Relaxed crystal structures

ZnS (R3m), relaxed in HSE06:
{"group": "R3m", "cell": {"a": 3.835, "c": 47.057}, "sites": [["Zn", "3a", 0, 0, 0], ["Zn", "3a", 0, 0, 0.1334], ["Zn", "3a", 0, 0, 0.2667], ["Zn", "3a", 0, 0, 0.4], ["Zn", "3a", 0, 0, 0.5334], ["S", "3a", 0, 0, 0.05], ["S", "3a", 0, 0, 0.1834], ["S", "3a", 0, 0, 0.3166], ["S", "3a", 0, 0, 0.45], ["S", "3a", 0, 0, 0.5834]]}

ZnBeSe2 (P-4m2), relaxed in HSE06:
{"group": "P-4m2", "cell": {"a": 3.814, "c": 5.49}, "sites": [["Zn", "1a", 0, 0, 0], ["Be", "1c", 0.5, 0.5, 0.5], ["Se", "2g", 0, 0.5, 0.2771]]}

ZnSi2S (R3m), relaxed in HSE06:
{"group": "R3m", "cell": {"a": 3.83, "c": 19.039}, "sites": [["Zn", "3a", 0, 0, 0], ["Si", "3a", 0, 0, 0.1263], ["Si", "3a", 0, 0, 0.5001], ["S", "3a", 0, 0, 0.6169]]}
